Relaxed structures from a DFT study of these cases:
- W on In's site with added H near the interface of amorphous Al2O3 on amorphous In3GaZn2O8
- W on In's site near the interface of amorphous Al2O3 on amorphous In3GaZn2O8

They can include metastable forms and reference structures, such as a clean host or a free molecule. Learned potentials proposed many of the starting structures, and made any amorphous part.

A periodic cell (Al52Ga10HIn29O158WZn20, charge +4), relaxed in HSE06:
271
Lattice="11 0 0 0 11 0 0 0 26.1985" pbc="T T T"
O 0.27 10.048 0.223
O 7.488 9.46 0.271
In 8.244 3.504 0.409
In 2.555 3.763 0.688
O 5.535 7.162 0.663
Zn 6.858 0.203 0.836
Zn 3.543 0.355 0.759
O 9.172 5.173 1.09
Ga 5.725 5.285 1.085
In 3.445 7.449 1.069
In 9.327 9.076 1.094
O 5.981 3.197 1.211
O 1.28 7.697 1.161
O 3.853 5.215 1.445
In 0.038 6.013 1.407
Zn 0.04 2.436 1.615
O 3.236 9.682 1.73
O 9.173 2.25 1.758
Zn 1.3 9.682 1.938
O 3.304 2.027 1.97
O 1.02 3.981 2.311
O 5.827 0.097 2.526
O 9.366 7.511 2.473
O 0.849 0.779 2.553
O 8.797 10.489 2.615
In 5.342 2.128 2.84
Zn 8.395 5.745 2.763
O 6.446 5.654 2.895
O 3.895 7.289 3.129
Ga 10.298 0.117 3.439
Zn 4.163 5.222 3.423
Ga 2.323 1.478 3.476
In 4.296 9.462 3.503
Zn 8.839 2.721 3.567
O 0.485 6.498 3.648
O 0.191 9.444 3.646
O 7.133 1.956 4.042
O 9.385 4.504 4.087
Ga 10.157 7.761 4.149
Zn 2.253 7.091 4.155
In 7.244 10.651 4.2
O 4.724 3.535 4.287
In 0.614 4.439 4.337
O 6.082 8.893 4.331
O 3.483 0.304 4.351
O 10.039 1.47 4.614
In 6.414 6.885 4.74
O 2.647 5.293 4.836
O 1.756 2.537 4.89
O 8.528 7.133 5.124
O 2.89 8.664 5.144
Zn 1.163 9.521 5.327
In 6.351 2.9 5.706
O 8.781 10.147 5.682
O 6.304 0.399 6.04
In 3.214 3.745 5.997
O 6.813 5.016 5.964
O 10.851 8.133 5.968
Zn 4.337 0.442 6.083
In 8.955 5.027 6.096
O 0.086 4.816 6.361
In 9.224 1.041 6.469
Zn 1.274 1.548 6.552
O 5.332 7.065 6.607
O 4.563 2.322 6.668
O 8.215 2.947 6.782
In 3.787 8.272 6.939
In 8.869 8.418 6.911
O 1.448 10.608 6.859
Zn 0.382 6.573 7.035
O 10.74 1.708 7.656
O 2.196 2.904 7.73
Zn 5.963 5.574 7.674
O 9.372 6.46 7.729
O 4.369 10.097 7.766
O 4.195 4.697 7.962
O 1.888 7.748 7.959
In 6.494 10.736 8.015
Ga 1.01 9.503 8.202
O 7.364 8.815 8.324
O 8.399 0.569 8.378
H 3.557 5.214 8.46
In 4.095 2.604 8.733
O 6.033 1.757 8.886
In 7.913 2.718 8.855
O 10.273 9.223 8.851
In 0.474 3.081 8.991
O 6.927 4.777 9.283
Zn 8.794 5.598 9.335
O 9.59 3.838 9.671
O 3.295 1.088 9.931
Zn 1.904 7.627 9.942
O 1.872 9.676 9.869
In 4.013 10.123 9.923
In 9.425 0.113 10.07
O 4.75 8.011 10.235
In 6.842 8.413 10.307
O 6.106 10.404 10.281
Ga 10.034 8.092 10.351
O 10.912 1.462 10.48
O 1.792 3.79 10.461
Zn 1.566 0.53 10.625
O 0.277 6.809 10.627
O 8.477 7.092 10.628
O 8.081 1.718 10.845
O 4.705 3.154 10.781
Zn 6.105 1.341 10.869
In 6.186 4.436 11.255
O 2.816 6.853 11.426
O 9.748 9.56 11.51
Ga 3.032 2.817 11.581
In 9.546 2.811 11.792
In 1.367 5.302 11.928
W 4.384 7.516 12.129
O 3.768 9.571 12.101
O 5.33 6.034 12.174
O 2.185 1.308 12.319
O 7.864 4.448 12.452
Zn 9.14 5.969 12.487
O 6.16 8.461 12.471
O 10.528 4.437 12.557
O 5.5 1.197 12.708
O 2.923 4.164 12.812
Zn 5.537 10.327 12.903
O 10.066 1.339 13.256
Ga 9.955 9.088 13.317
O 8.821 7.606 13.474
Ga 0.88 1.425 13.579
In 2.441 9.612 13.644
O 0.675 8.459 13.677
O 3.792 7.646 13.83
O 5.733 3.886 14.03
O 0.975 5.795 13.987
Ga 5.984 2.069 14.208
Al 7.564 4.268 14.266
Zn 3.894 4.445 14.358
O 7.768 2.482 14.545
Al 0.036 4.403 14.516
In 7.075 8.229 14.49
O 0.936 2.892 14.596
O 1.302 10.993 14.614
O 6.389 10.21 14.656
O 9.32 4.771 14.837
Al 0.745 7.199 14.947
O 9.438 9.966 14.853
In 9.17 1.079 15.203
O 7.185 5.814 15.252
O 3.088 9.426 15.622
O 4.026 5.818 15.806
O 5.282 1.514 15.867
O 10.24 7.291 15.869
Al 3.682 7.714 15.917
O 5.587 7.695 15.944
Al 8.873 6.118 15.99
O 1.994 7.026 16.12
O 3.049 3.541 16.201
Al 6.163 10.973 16.225
Al 9.752 8.974 16.328
Al 1.838 10.552 16.311
Al 1.223 2.737 16.406
O 0.676 4.516 16.393
Al 5.718 5.863 16.369
O 10.333 2.216 16.593
Al 2.357 5.262 16.559
O 8.091 8.268 16.562
O 7.826 0.348 16.765
O 1.988 1.209 16.865
Al 4.526 2.82 16.913
O 0.281 9.743 16.929
O 5.699 4.173 17.106
O 8.762 5.083 17.426
O 5.495 9.823 17.367
Al 9.501 3.465 17.488
Al 6.529 8.257 17.488
O 7.855 2.827 17.885
O 3.836 7.79 17.852
O 6.548 6.384 17.952
Al 7.143 4.464 18.131
O 2.586 10.284 18.133
O 2.445 5.349 18.335
Al 7.827 1.151 18.356
O 4.17 2.052 18.429
Al 4.09 9.444 18.362
Al 2.478 1.194 18.693
O 1.342 2.721 18.691
Al 0.811 9.651 18.669
Al 2.682 6.986 18.928
O 1.295 8.015 19.129
O 6.388 0.569 19.167
O 10.059 3.485 19.172
O 6.789 8.542 19.235
O 9.302 0.87 19.31
Al 1.208 4.434 19.265
O 10.135 9.121 19.261
O 0.81 0.291 19.491
Al 10.837 1.89 19.52
O 0.022 5.721 19.456
Al 7.169 6.807 19.703
O 7.441 4.786 19.864
Al 10.64 7.446 19.889
Al 5.027 1.576 19.972
Al 9.388 5.042 19.983
O 8.904 6.811 19.953
O 4.479 9.398 20.135
Al 6.324 10.002 20.315
Al 9.425 10.361 20.258
O 3.299 0.933 20.374
O 3.394 6.773 20.521
O 1.887 4.322 20.945
O 5.887 6.425 20.89
O 5.854 2.877 20.971
O 7.923 10.242 21.068
O 0.443 1.96 21.226
Al 4.773 7.801 21.291
O 5.507 0.414 21.393
Al 6.071 4.672 21.37
Al 0.927 0.236 21.458
O 2.04 9.858 21.526
Al 3.75 10.544 21.479
O 9.79 4.656 21.649
O 0.103 7.451 21.603
Al 2.933 5.559 21.715
O 10.383 10.447 21.704
O 6.106 8.841 21.943
Al 1.346 3.113 22.132
Al 6.445 1.725 22.319
O 4.329 4.614 22.276
Al 1.635 8.189 22.392
Al 0.045 5.793 22.549
O 3.56 8.254 22.574
O 8.107 2.318 22.713
Al 7.493 9.608 22.662
O 1.814 6.337 22.818
O 7.125 4.876 22.86
O 2.724 2.434 23.044
Al 8.766 4.121 23.009
O 0.587 4.073 23.343
O 3.925 10.926 23.299
O 0.962 0.457 23.397
Al 10.385 10.021 23.405
O 8.917 8.919 23.457
O 6.973 0.104 23.579
Al 4.099 3.415 23.569
O 5.533 2.393 23.723
O 9.743 5.914 23.766
Al 2.589 0.862 23.886
O 0.672 8.832 23.859
O 4.935 6.453 24.148
Al 4.064 7.92 24.216
Al 8.463 1.492 24.267
Al 6.479 5.764 24.275
Al 9.168 7.403 24.419
Al 5.353 10.819 24.361
O 9.777 0.326 24.549
O 9.295 3.378 24.626
O 7.481 7.127 24.85
O 5.306 9.11 24.823
Al 0.035 3.815 24.974
Al 0.457 0.584 25.365
O 3.965 3.378 25.352
O 2.733 8.049 25.351
O 2.271 0.58 25.55
Al 5.651 2.591 25.635
O 6.541 4.609 25.624
Al 0.933 8.407 25.625
O 7.413 1.788 25.683
O 10.183 7.759 25.816
Al 6.464 8.208 25.827
O 5.146 0.759 25.867
O 0.395 2.3 25.867
O 0.963 4.905 26.007

A periodic cell (Al52Ga10HIn29O158WZn20, charge +3, net moment 1 μB), relaxed in HSE06:
271
Lattice="11 0 0 0 11 0 0 0 26.1985" pbc="T T T"
O 0.313 10.054 0.212
O 7.526 9.467 0.256
In 8.24 3.526 0.39
In 2.575 3.763 0.641
O 5.523 7.167 0.588
Zn 6.901 0.225 0.79
Zn 3.589 0.343 0.765
O 9.232 5.174 1.022
Ga 5.733 5.295 1.033
O 5.993 3.214 1.141
In 3.467 7.465 1.092
In 9.377 9.1 1.064
O 1.317 7.713 1.15
O 3.862 5.224 1.417
In 0.088 6.024 1.396
Zn 0.057 2.456 1.593
O 9.192 2.261 1.702
O 3.266 9.674 1.741
O 3.302 2.047 1.916
Zn 1.33 9.703 1.94
O 1.049 3.999 2.281
O 5.837 0.14 2.441
O 9.447 7.508 2.407
O 0.858 0.814 2.535
O 8.848 10.508 2.576
Zn 8.452 5.751 2.699
In 5.349 2.15 2.762
O 6.513 5.668 2.76
O 3.937 7.271 3.156
Ga 10.33 0.128 3.445
Ga 2.327 1.547 3.447
Zn 4.107 5.176 3.403
Zn 8.878 2.74 3.516
O 0.558 6.526 3.63
O 0.236 9.467 3.632
In 4.269 9.461 3.558
O 7.164 1.995 3.929
O 9.429 4.521 4.019
Ga 10.201 7.764 4.1
In 7.255 10.715 4.106
O 4.692 3.503 4.207
O 6.128 8.951 4.216
O 3.45 0.326 4.292
In 0.628 4.461 4.31
Zn 2.313 7.113 4.255
In 6.398 6.917 4.549
O 10.044 1.492 4.6
O 2.653 5.287 4.841
O 1.756 2.58 4.875
O 8.524 7.152 5.004
O 2.94 8.689 5.23
Zn 1.195 9.516 5.347
In 6.315 2.9 5.592
O 8.745 10.203 5.628
O 6.832 5.003 5.696
O 6.292 0.534 5.92
O 10.819 8.146 5.911
Zn 4.284 0.538 6
In 8.935 5.043 6.024
In 3.135 3.827 6.12
O 0.065 4.856 6.308
O 5.233 6.993 6.314
In 9.153 1.085 6.443
Zn 1.163 1.578 6.496
O 4.534 2.396 6.638
O 8.113 2.969 6.764
In 8.833 8.423 6.783
O 1.257 10.649 6.866
Zn 0.355 6.593 7.028
In 3.858 8.236 7.085
Zn 5.838 5.471 7.313
O 10.627 1.886 7.565
O 4.342 10.29 7.587
O 2.122 2.845 7.723
O 9.312 6.476 7.651
O 1.772 7.768 7.889
In 6.452 10.819 7.871
O 7.199 8.852 8.022
O 4.166 4.724 8.12
Ga 0.911 9.471 8.187
O 8.331 0.594 8.371
In 3.992 2.587 8.695
In 7.776 2.768 8.835
O 10.18 9.207 8.848
O 5.927 1.69 8.938
In 0.383 3.045 9.047
O 6.784 4.893 9.002
Zn 8.637 5.6 9.227
O 4.39 8.017 9.222
O 9.445 3.853 9.672
In 3.932 10.152 9.693
Zn 2.201 7.554 9.829
In 6.51 8.137 9.808
O 1.841 9.699 9.805
O 3.273 1.119 10.04
In 4.824 5.234 10.042
In 9.318 0.074 10.088
Ga 10.086 8.055 10.348
O 10.839 1.396 10.415
O 1.829 3.743 10.387
O 8.402 7.2 10.434
O 5.941 10.094 10.401
Zn 1.481 0.481 10.63
O 0.478 6.914 10.641
O 4.64 3.304 10.773
O 7.972 1.663 10.857
Zn 5.989 1.78 10.929
O 3.217 6.425 11.105
O 5.815 6.593 11.356
O 9.808 9.528 11.516
Ga 2.978 2.734 11.555
In 9.29 2.916 11.791
In 1.398 5.295 11.819
O 3.565 9.29 12.014
Zn 7.847 6.357 12.185
W 4.36 7.527 12.342
O 2.096 1.242 12.36
O 10.86 3.974 12.425
Zn 5.565 10.391 12.387
O 7.891 4.475 12.552
O 5.329 1.22 12.66
O 2.92 4.097 12.817
O 5.861 8.597 12.901
H 5.472 3.807 13.06
Ga 9.854 8.993 13.294
O 9.995 1.448 13.352
O 8.506 7.708 13.447
Ga 0.806 1.503 13.626
In 2.28 9.663 13.567
O 0.593 8.403 13.696
O 0.874 5.712 13.942
O 3.637 7.151 13.868
O 5.595 3.73 14.017
Al 10.97 4.239 14.147
Ga 6.007 1.681 14.287
Al 7.632 4.157 14.268
Zn 3.65 4.309 14.504
O 1.247 0.017 14.64
O 7.681 2.4 14.564
In 7.053 8.665 14.642
O 6.419 10.679 14.735
O 0.97 2.93 14.757
O 9.384 9.931 14.831
O 9.411 4.541 14.91
Al 0.688 7.105 14.923
In 9.158 1.069 15.272
O 7.213 5.608 15.307
O 2.988 9.259 15.507
O 10.135 7.253 15.79
O 4.027 5.738 15.943
Al 8.909 5.952 15.914
O 5.583 7.67 15.929
O 5.256 1.577 16.015
Al 3.627 7.586 15.964
O 1.907 6.861 16.136
O 3.011 3.522 16.298
Al 9.732 8.956 16.315
Al 1.839 10.481 16.298
Al 5.753 5.835 16.395
Al 6.184 0.099 16.459
Al 1.206 2.631 16.55
O 8.03 8.472 16.598
O 10.384 2.087 16.689
Al 2.31 5.187 16.735
O 7.888 0.377 16.873
O 2.061 1.125 16.876
O 0.278 9.673 16.92
Al 4.528 2.862 17.024
O 0.625 4.336 16.998
O 5.744 4.158 17.188
O 5.456 9.798 17.377
Al 9.778 3.579 17.451
O 8.864 5.137 17.466
Al 6.514 8.243 17.508
O 8.049 2.876 17.871
O 6.604 6.4 17.941
O 3.799 7.745 17.86
Al 7.261 4.443 18.111
O 2.585 10.202 18.113
Al 7.923 1.235 18.419
Al 4.082 9.385 18.399
O 4.167 2.048 18.501
O 2.505 5.316 18.468
Al 2.509 1.12 18.727
Al 0.809 9.612 18.671
O 1.407 2.596 18.754
Al 2.681 6.961 19.005
O 6.425 0.598 19.126
O 10.204 3.51 19.214
Al 1.085 4.383 19.151
O 1.307 8.005 19.171
O 6.781 8.53 19.246
O 10.135 9.109 19.27
O 9.342 0.893 19.404
O 0.007 5.769 19.45
O 0.828 0.224 19.515
Al 10.889 1.856 19.548
Al 7.185 6.798 19.707
O 7.489 4.77 19.853
Al 10.636 7.452 19.928
Al 5.047 1.541 19.996
Al 9.409 5.063 19.996
O 8.897 6.83 20.031
O 4.499 9.352 20.15
Al 6.344 9.978 20.319
Al 9.453 10.351 20.282
O 3.33 0.842 20.39
O 3.415 6.781 20.578
O 1.816 4.321 20.914
O 5.902 6.387 20.875
O 5.901 2.839 20.97
O 7.941 10.223 21.065
O 0.458 1.907 21.258
Al 6.095 4.638 21.348
Al 4.811 7.755 21.344
O 5.551 0.372 21.379
Al 0.946 0.195 21.474
O 2.039 9.816 21.534
Al 3.76 10.457 21.507
O 0.121 7.435 21.633
O 9.816 4.648 21.652
Al 2.918 5.503 21.679
O 10.399 10.418 21.731
O 6.15 8.803 21.951
Al 1.348 3.104 22.109
O 4.332 4.569 22.22
Al 6.495 1.682 22.317
Al 1.662 8.167 22.403
Al 0.081 5.771 22.549
O 3.594 8.318 22.583
O 8.147 2.305 22.701
Al 7.526 9.592 22.666
O 7.152 4.862 22.833
O 1.859 6.323 22.818
O 2.732 2.417 23.016
Al 8.789 4.111 22.995
O 0.616 4.064 23.339
O 3.95 10.93 23.292
O 0.99 0.421 23.418
Al 10.419 10.01 23.432
Al 4.117 3.389 23.524
O 8.948 8.914 23.471
O 6.993 0.096 23.556
O 5.556 2.376 23.691
O 9.777 5.892 23.777
Al 2.615 0.86 23.884
O 0.706 8.814 23.865
O 4.979 6.478 24.015
Al 6.51 5.781 24.227
Al 4.101 7.93 24.215
Al 8.534 1.529 24.27
Al 5.38 10.823 24.344
Al 9.206 7.39 24.418
O 9.809 0.33 24.565
O 9.322 3.361 24.61
O 7.51 7.131 24.834
O 5.344 9.119 24.811
Al 0.054 3.836 24.968
O 3.989 3.388 25.303
O 2.776 8.044 25.349
Al 0.501 0.593 25.366
O 2.314 0.59 25.553
O 7.435 1.797 25.65
Al 5.668 2.589 25.589
O 6.559 4.632 25.574
Al 0.977 8.404 25.623
O 5.165 0.768 25.837
O 0.442 2.318 25.847
O 10.223 7.765 25.802
Al 6.502 8.221 25.811
O 1 4.929 25.978

A periodic cell (Al52Ga10HIn29O158WZn20, charge +3, net moment 1 μB), relaxed in HSE06:
271
Lattice="11 0 0 0 11 0 0 0 26.1985" pbc="T T T"
O 0.296 10.06 0.211
O 7.503 9.461 0.264
In 8.26 3.508 0.363
In 2.56 3.766 0.644
O 5.539 7.159 0.622
Zn 3.558 0.367 0.749
Zn 6.865 0.208 0.816
O 9.214 5.171 1.026
Ga 5.73 5.279 1.044
In 3.469 7.46 1.069
In 9.353 9.104 1.073
O 5.975 3.199 1.172
O 1.314 7.716 1.158
O 3.857 5.218 1.423
In 0.062 6.037 1.366
Zn 0.037 2.464 1.594
O 9.17 2.272 1.739
O 3.245 9.691 1.716
O 3.297 2.046 1.944
Zn 1.311 9.715 1.933
O 1.037 4 2.285
O 9.397 7.517 2.427
O 5.812 0.129 2.489
O 0.843 0.813 2.544
O 8.809 10.517 2.587
Zn 8.438 5.738 2.698
In 5.334 2.151 2.804
O 6.494 5.653 2.795
O 3.938 7.288 3.131
Ga 10.296 0.147 3.436
Zn 4.125 5.202 3.404
Ga 2.312 1.534 3.462
Zn 8.834 2.743 3.547
In 4.292 9.499 3.493
O 0.514 6.523 3.618
O 0.197 9.475 3.628
O 7.132 1.959 4.013
O 9.404 4.523 4.036
Zn 2.273 7.123 4.141
Ga 10.176 7.777 4.108
O 6.111 8.935 4.231
In 7.242 10.697 4.164
O 3.446 0.325 4.323
O 4.698 3.533 4.255
In 0.617 4.464 4.306
O 10.039 1.505 4.609
In 6.415 6.918 4.57
O 2.652 5.327 4.84
O 1.754 2.587 4.88
O 8.529 7.175 5.053
O 2.884 8.708 5.119
Zn 1.156 9.563 5.329
O 8.771 10.211 5.638
In 6.306 2.892 5.666
O 6.833 5.018 5.726
O 10.847 8.166 5.93
O 6.23 0.414 6.009
In 8.939 5.057 6.042
Zn 4.27 0.471 6.058
In 3.173 3.827 6.069
O 0.061 4.864 6.306
O 5.282 7.056 6.392
In 9.19 1.094 6.466
Zn 1.217 1.607 6.534
O 4.505 2.343 6.643
O 8.144 2.969 6.768
In 8.856 8.451 6.824
In 3.775 8.24 6.911
O 1.427 10.655 6.865
Zn 0.365 6.606 7.018
Zn 5.885 5.502 7.353
O 10.696 1.77 7.648
O 2.124 2.959 7.708
O 9.369 6.507 7.675
O 4.334 10.053 7.796
O 1.878 7.79 7.933
In 6.434 10.792 7.998
O 4.288 4.733 8.168
O 7.325 8.876 8.175
Ga 1.016 9.542 8.218
O 8.342 0.606 8.362
In 3.994 2.644 8.706
O 5.944 1.736 8.92
In 7.824 2.767 8.864
O 10.273 9.258 8.856
O 6.957 4.837 8.996
In 0.426 3.083 9.061
Zn 8.78 5.6 9.257
O 9.521 3.845 9.674
O 3.186 1.13 9.897
Zn 1.995 7.572 9.897
O 1.873 9.664 9.893
In 3.938 10.231 9.932
In 9.382 0.128 10.05
In 5.17 5.151 10.088
O 5.064 7.283 10.15
In 6.803 8.355 10.096
O 5.987 10.274 10.313
O 1.82 3.88 10.405
Ga 10.1 8.129 10.364
O 10.868 1.448 10.463
O 8.485 7.161 10.536
O 0.331 6.834 10.598
Zn 1.507 0.551 10.7
O 4.628 3.256 10.742
O 8.011 1.664 10.842
Zn 6.001 1.631 10.914
O 2.916 6.813 11.387
O 9.802 9.579 11.521
Ga 2.977 2.916 11.587
In 9.349 2.832 11.851
In 1.322 5.353 11.906
O 3.78 9.441 12.051
O 5.451 5.738 12.181
W 4.47 7.442 12.216
O 2.162 1.409 12.333
Zn 8.355 6.263 12.309
O 10.847 3.979 12.49
O 6.133 8.35 12.47
O 8.038 4.467 12.589
O 5.393 1.206 12.678
O 2.902 4.247 12.848
Zn 5.545 10.317 12.772
H 5.512 5.003 12.857
Ga 9.962 9.114 13.331
O 10.081 1.377 13.35
O 8.71 7.716 13.471
Ga 0.904 1.474 13.651
O 0.644 8.405 13.716
In 2.472 9.48 13.671
O 3.708 7.588 13.916
O 0.793 5.726 13.992
O 5.695 3.943 14.111
Ga 5.909 2.092 14.165
Al 10.962 4.217 14.221
Al 7.608 4.203 14.295
O 7.709 2.413 14.476
Zn 3.781 4.399 14.47
In 7.107 8.366 14.61
O 6.306 10.271 14.604
O 1.381 10.965 14.576
O 0.977 2.907 14.781
O 9.445 9.97 14.871
O 9.418 4.508 15.026
Al 0.688 7.124 14.964
In 9.164 1.099 15.248
O 7.293 5.737 15.313
O 3.057 9.331 15.681
O 5.247 1.538 15.846
O 4.056 5.771 15.912
O 10.17 7.266 15.873
Al 3.668 7.619 15.91
O 5.62 7.655 15.949
Al 8.966 5.957 16.008
O 1.947 6.876 16.124
Al 6.129 0.001 16.213
O 3.047 3.534 16.273
Al 1.852 10.507 16.298
Al 5.777 5.827 16.397
Al 9.748 8.979 16.352
Al 1.226 2.644 16.57
O 8.057 8.461 16.613
O 7.785 0.392 16.743
O 10.389 2.074 16.696
Al 2.359 5.196 16.71
O 2.081 1.14 16.865
Al 4.557 2.819 16.945
O 0.3 9.706 16.928
O 0.647 4.345 16.999
O 5.77 4.136 17.154
Al 9.757 3.555 17.446
O 5.482 9.826 17.358
O 8.867 5.128 17.543
Al 6.528 8.263 17.509
O 8.034 2.853 17.849
O 3.838 7.753 17.859
O 6.605 6.387 17.956
Al 7.249 4.42 18.136
O 2.594 10.241 18.171
Al 7.885 1.187 18.335
O 4.215 2.009 18.436
O 2.524 5.323 18.449
Al 4.096 9.406 18.363
Al 2.535 1.123 18.711
O 1.414 2.589 18.737
Al 0.828 9.617 18.674
Al 2.704 6.972 18.977
Al 1.098 4.386 19.118
O 6.45 0.583 19.169
O 10.198 3.493 19.205
O 1.315 8 19.159
O 6.787 8.536 19.25
O 10.137 9.097 19.248
O 9.325 0.858 19.323
O 0.808 0.22 19.529
Al 10.877 1.841 19.523
O 0.013 5.757 19.451
Al 7.186 6.802 19.704
O 7.474 4.754 19.874
Al 10.643 7.445 19.912
Al 5.064 1.545 19.969
Al 9.41 5.053 19.98
O 8.9 6.82 20.021
O 4.506 9.376 20.14
Al 6.351 9.996 20.313
Al 9.449 10.344 20.254
O 3.343 0.886 20.381
O 3.42 6.785 20.561
O 1.829 4.313 20.892
O 5.907 6.404 20.885
O 5.876 2.856 20.961
O 7.949 10.217 21.071
O 0.44 1.908 21.245
Al 6.091 4.653 21.345
Al 4.803 7.778 21.315
O 5.545 0.387 21.396
Al 0.931 0.195 21.459
O 2.055 9.837 21.544
Al 3.769 10.497 21.488
O 0.122 7.442 21.621
O 9.797 4.649 21.652
Al 2.916 5.506 21.66
O 10.391 10.406 21.716
O 6.135 8.818 21.963
Al 1.347 3.103 22.086
O 4.329 4.584 22.233
Al 6.461 1.713 22.298
Al 1.665 8.164 22.393
Al 0.076 5.771 22.538
O 3.589 8.284 22.582
O 8.124 2.284 22.696
Al 7.527 9.584 22.662
O 7.144 4.849 22.842
O 1.852 6.315 22.802
O 2.726 2.412 23.009
Al 8.773 4.069 22.978
O 0.614 4.054 23.323
O 3.944 10.925 23.297
O 0.966 0.419 23.419
Al 10.416 10.002 23.417
Al 4.103 3.393 23.529
O 8.944 8.903 23.474
O 7.01 0.087 23.587
O 5.545 2.377 23.699
O 9.812 5.904 23.793
Al 2.599 0.854 23.872
O 0.7 8.807 23.864
O 4.974 6.457 24.095
Al 8.449 1.436 24.248
Al 6.512 5.76 24.244
Al 4.095 7.915 24.21
Al 5.373 10.813 24.349
Al 9.211 7.386 24.424
O 9.785 0.31 24.557
O 9.303 3.372 24.6
O 7.516 7.112 24.845
O 5.334 9.107 24.817
Al 0.034 3.842 24.945
O 3.976 3.38 25.314
O 2.767 8.043 25.347
Al 0.471 0.602 25.35
O 2.287 0.613 25.545
Al 5.658 2.589 25.605
O 6.554 4.603 25.591
Al 0.968 8.411 25.623
O 7.42 1.782 25.667
O 5.156 0.758 25.848
O 10.216 7.762 25.825
Al 6.494 8.202 25.809
O 0.399 2.322 25.85
O 0.986 4.923 25.974
